Relaxed surfaces of AgNiO2 (R-3m)

Miller indices refer to the conventional cell with roughly a = 2.9 Å, c = 18.4 Å. A slab's termination, or an adsorbate's site, needn't be the most stable one. Unless it was free, the lattice is the bulk crystal's, which may come from another functional.

A (0001) slab (4 Ag, 4 Ni and 8 O atoms, net moment 2.9 μB), relaxed in r2SCAN with the first 8 atoms held:
16
Lattice="2.9232 0 0 0 5.0632 0 0 0 24.5468" pbc="T T F"
Ag 0 1.707 6.113
Ag 1.462 4.239 6.113
O 1.462 2.53 8.002
O 0 5.061 8.002
Ni 1.462 0.844 9.007
Ni 0 3.375 9.007
O 0 1.688 9.982
O 1.462 4.219 9.982
Ag 0 1.688 12.064
Ag 1.462 4.219 12.064
O 0 1.689 14.158
O 1.462 4.221 14.158
Ni 0 0.002 15.122
Ni 1.462 2.533 15.122
O 1.462 0.846 15.999
O 0 3.378 15.999

A (0001) slab with H2O added as an adsorbate (16 Ag, 2 H, 16 Ni and 33 O atoms, net moment 11.6 μB), relaxed in r2SCAN with the first 32 atoms held:
67
Lattice="5.8465 5.0632 0 -5.8465 5.0632 0 0 0 24.5468" pbc="T T F"
O -2.923 3.378 6.048
O 0 3.378 6.048
O 2.923 3.378 6.048
O -4.385 5.909 6.048
O -1.462 5.909 6.048
O 1.462 5.909 6.048
O 4.385 5.909 6.048
O 0 8.441 6.048
Ni 0 0.002 6.925
Ni -1.462 2.533 6.925
Ni 1.462 2.533 6.925
Ni -2.923 5.065 6.925
Ni 0 5.065 6.925
Ni 2.923 5.065 6.925
Ni -1.462 7.597 6.925
Ni 1.462 7.597 6.925
O 0 1.689 7.889
O -4.385 4.221 7.889
O -1.462 4.221 7.889
O 1.462 4.221 7.889
O 4.385 4.221 7.889
O -2.923 6.752 7.889
O 0 6.752 7.889
O 2.923 6.752 7.889
Ag 0 1.688 9.982
Ag -4.385 4.219 9.982
Ag -1.462 4.219 9.982
Ag 1.462 4.219 9.982
Ag 4.385 4.219 9.982
Ag -2.923 6.751 9.982
Ag 0 6.751 9.982
Ag 2.923 6.751 9.982
O -3.025 6.705 12.038
O 0 6.66 12.036
O 3.025 6.705 12.038
O 0 1.627 12.054
O -4.434 4.273 12.068
O -1.436 4.254 12.109
O 1.436 4.254 12.109
O 4.434 4.273 12.068
Ni -2.923 3.376 13.038
Ni 2.923 3.376 13.038
Ni -4.416 5.914 13.032
Ni -1.462 5.903 13.043
Ni 1.462 5.903 13.043
Ni 4.416 5.914 13.032
Ni 0 8.431 13.01
Ni 0 3.379 13.071
O 0 0.094 14.048
O -1.403 2.451 14.041
O 1.403 2.451 14.041
O -3.017 5.166 14.045
O 3.017 5.166 14.045
O -1.427 7.553 13.968
O 1.427 7.553 13.968
O 0 5.072 14.214
Ag -4.351 4.198 15.934
Ag 4.351 4.198 15.934
Ag -1.497 4.266 15.911
Ag 1.497 4.266 15.911
Ag -2.902 6.803 15.936
Ag 2.902 6.803 15.936
Ag 0 1.731 15.963
Ag 0 6.822 15.953
O 0 1.265 18.338
H -0.764 0.678 18.423
H 0.764 0.678 18.423

A (0001) slab with H2O added as an adsorbate (16 Ag, 2 H, 16 Ni and 33 O atoms, net moment 11.6 μB), relaxed in r2SCAN with the first 32 atoms held:
67
Lattice="5.8465 5.0632 0 -5.8465 5.0632 0 0 0 24.5468" pbc="T T F"
O -2.923 3.378 6.048
O 0 3.378 6.048
O 2.923 3.378 6.048
O -4.385 5.909 6.048
O -1.462 5.909 6.048
O 1.462 5.909 6.048
O 4.385 5.909 6.048
O 0 8.441 6.048
Ni 0 0.002 6.925
Ni -1.462 2.533 6.925
Ni 1.462 2.533 6.925
Ni -2.923 5.065 6.925
Ni 0 5.065 6.925
Ni 2.923 5.065 6.925
Ni -1.462 7.597 6.925
Ni 1.462 7.597 6.925
O 0 1.689 7.889
O -4.385 4.221 7.889
O -1.462 4.221 7.889
O 1.462 4.221 7.889
O 4.385 4.221 7.889
O -2.923 6.752 7.889
O 0 6.752 7.889
O 2.923 6.752 7.889
Ag 0 1.688 9.982
Ag -4.385 4.219 9.982
Ag -1.462 4.219 9.982
Ag 1.462 4.219 9.982
Ag 4.385 4.219 9.982
Ag -2.923 6.751 9.982
Ag 0 6.751 9.982
Ag 2.923 6.751 9.982
O 0.063 6.707 12.021
O 2.86 6.707 12.021
O 0.043 1.618 12.069
O -4.385 4.261 12.101
O -1.507 4.263 12.083
O 1.462 4.266 12.067
O 4.43 4.263 12.083
O -2.967 6.682 12.069
Ni -2.936 3.376 13.038
Ni 0.003 3.375 13.044
Ni 2.92 3.375 13.044
Ni -1.459 5.906 13.032
Ni 1.462 5.906 13.007
Ni 4.382 5.906 13.032
Ni 0.013 8.439 13.038
Ni -4.385 5.897 13.076
O -1.511 2.479 13.978
O 0.056 5.143 14.029
O 2.867 5.143 14.029
O -1.412 7.542 13.978
O 1.462 7.526 13.997
O 1.462 2.434 14.063
O -5.758 5.113 14.126
O -3.012 5.113 14.126
Ag -0.037 1.907 15.913
Ag -0.029 6.889 15.905
Ag 2.952 6.889 15.905
Ag -2.886 6.971 15.913
Ag -4.385 4.398 15.964
Ag -1.435 4.375 15.99
Ag 1.462 4.393 16.022
Ag 4.358 4.375 15.99
O -4.385 3.971 18.348
H -3.619 3.386 18.431
H 0.696 8.449 18.431

A (0001) slab with H2O added as an adsorbate (16 Ag, 2 H, 16 Ni and 33 O atoms, net moment 11.6 μB), relaxed in r2SCAN with the first 32 atoms held:
67
Lattice="5.8465 5.0632 0 -5.8465 5.0632 0 0 0 24.5468" pbc="T T F"
Ag 0 1.707 6.113
Ag -4.385 4.239 6.113
Ag -1.462 4.239 6.113
Ag 1.462 4.239 6.113
Ag 4.385 4.239 6.113
Ag -2.923 6.771 6.113
Ag 0 6.771 6.113
Ag 2.923 6.771 6.113
O -1.462 2.53 8.002
O 1.462 2.53 8.002
O -2.923 5.061 8.002
O 0 5.061 8.002
O 2.923 5.061 8.002
O -1.462 7.593 8.002
O 1.462 7.593 8.002
O 0 10.125 8.002
Ni -2.923 3.375 9.007
Ni 0 3.375 9.007
Ni 2.923 3.375 9.007
Ni -4.385 5.907 9.007
Ni -1.462 5.907 9.007
Ni 1.462 5.907 9.007
Ni 4.385 5.907 9.007
Ni 0 8.439 9.007
O 0 1.688 9.982
O -4.385 4.219 9.982
O -1.462 4.219 9.982
O 1.462 4.219 9.982
O 4.385 4.219 9.982
O -2.923 6.751 9.982
O 0 6.751 9.982
O 2.923 6.751 9.982
Ag -4.384 4.22 12.046
Ag -1.459 4.221 12.043
Ag 1.46 4.221 12.042
Ag 4.386 4.221 12.046
Ag 0.001 1.672 12.092
Ag -2.925 6.734 12.087
Ag 0.001 6.738 12.086
Ag 2.926 6.734 12.087
O -4.386 4.223 14.112
O -1.456 4.227 14.105
O 1.457 4.226 14.103
O 4.39 4.224 14.112
O 0.002 1.588 14.216
O -2.927 6.65 14.205
O 0.001 6.664 14.203
O 2.931 6.651 14.206
Ni -2.92 4.964 15.102
Ni 0.002 4.968 15.099
Ni 2.924 4.964 15.102
Ni -1.462 7.506 15.149
Ni 1.465 7.506 15.149
Ni 0.002 10.026 15.11
Ni -1.456 2.444 15.159
Ni 1.46 2.445 15.156
O -2.922 3.329 15.982
O 0.003 3.345 15.983
O 2.925 3.329 15.981
O -4.376 5.678 16.047
O -1.462 5.695 16.033
O 1.465 5.695 16.033
O 4.379 5.676 16.049
O 0.003 8.394 15.987
H -0.753 0.868 18.123
H 0.766 0.896 18.059
O 0.005 1.441 18.291

A (0001) slab with NH3 added as an adsorbate (16 Ag, 3 H, 1 N, 16 Ni and 32 O atoms, net moment 11.6 μB), relaxed in r2SCAN with the first 32 atoms held:
68
Lattice="5.8465 5.0632 0 -5.8465 5.0632 0 0 0 24.5468" pbc="T T F"
O -2.923 3.378 6.048
O 0 3.378 6.048
O 2.923 3.378 6.048
O -4.385 5.909 6.048
O -1.462 5.909 6.048
O 1.462 5.909 6.048
O 4.385 5.909 6.048
O 0 8.441 6.048
Ni 0 0.002 6.925
Ni -1.462 2.533 6.925
Ni 1.462 2.533 6.925
Ni -2.923 5.065 6.925
Ni 0 5.065 6.925
Ni 2.923 5.065 6.925
Ni -1.462 7.597 6.925
Ni 1.462 7.597 6.925
O 0 1.689 7.889
O -4.385 4.221 7.889
O -1.462 4.221 7.889
O 1.462 4.221 7.889
O 4.385 4.221 7.889
O -2.923 6.752 7.889
O 0 6.752 7.889
O 2.923 6.752 7.889
Ag 0 1.688 9.982
Ag -4.385 4.219 9.982
Ag -1.462 4.219 9.982
Ag 1.462 4.219 9.982
Ag 4.385 4.219 9.982
Ag -2.923 6.751 9.982
Ag 0 6.751 9.982
Ag 2.923 6.751 9.982
O -4.384 4.128 12.038
O -1.357 4.183 12.036
O 1.462 4.16 12.049
O 4.28 4.182 12.036
O 0.053 1.748 12.071
O -2.976 6.811 12.071
O 0.035 6.792 12.112
O 2.888 6.792 12.112
Ni -2.926 3.379 13.044
Ni 0.032 3.39 13.028
Ni 2.891 3.39 13.028
Ni -4.385 5.905 13.012
Ni -1.462 5.915 13.04
Ni 4.385 5.915 13.04
Ni 0.003 8.442 13.044
Ni 1.462 5.917 13.068
O -1.371 2.652 14.041
O -5.803 5.027 13.967
O -2.966 5.027 13.967
O 0.072 4.989 14.037
O 2.851 4.989 14.038
O -1.554 7.714 14.042
O 1.462 2.641 14.056
O 1.462 7.603 14.23
Ag 1.464 4.225 15.938
Ag -1.496 4.27 15.939
Ag 4.422 4.271 15.938
Ag -0.043 6.803 15.895
Ag 2.969 6.803 15.896
Ag -0.045 1.657 15.954
Ag -4.384 4.294 15.966
Ag -2.876 6.719 15.955
N 1.46 4.194 18.192
H 1.468 3.239 18.532
H 0.629 4.659 18.539
H 2.279 4.675 18.545
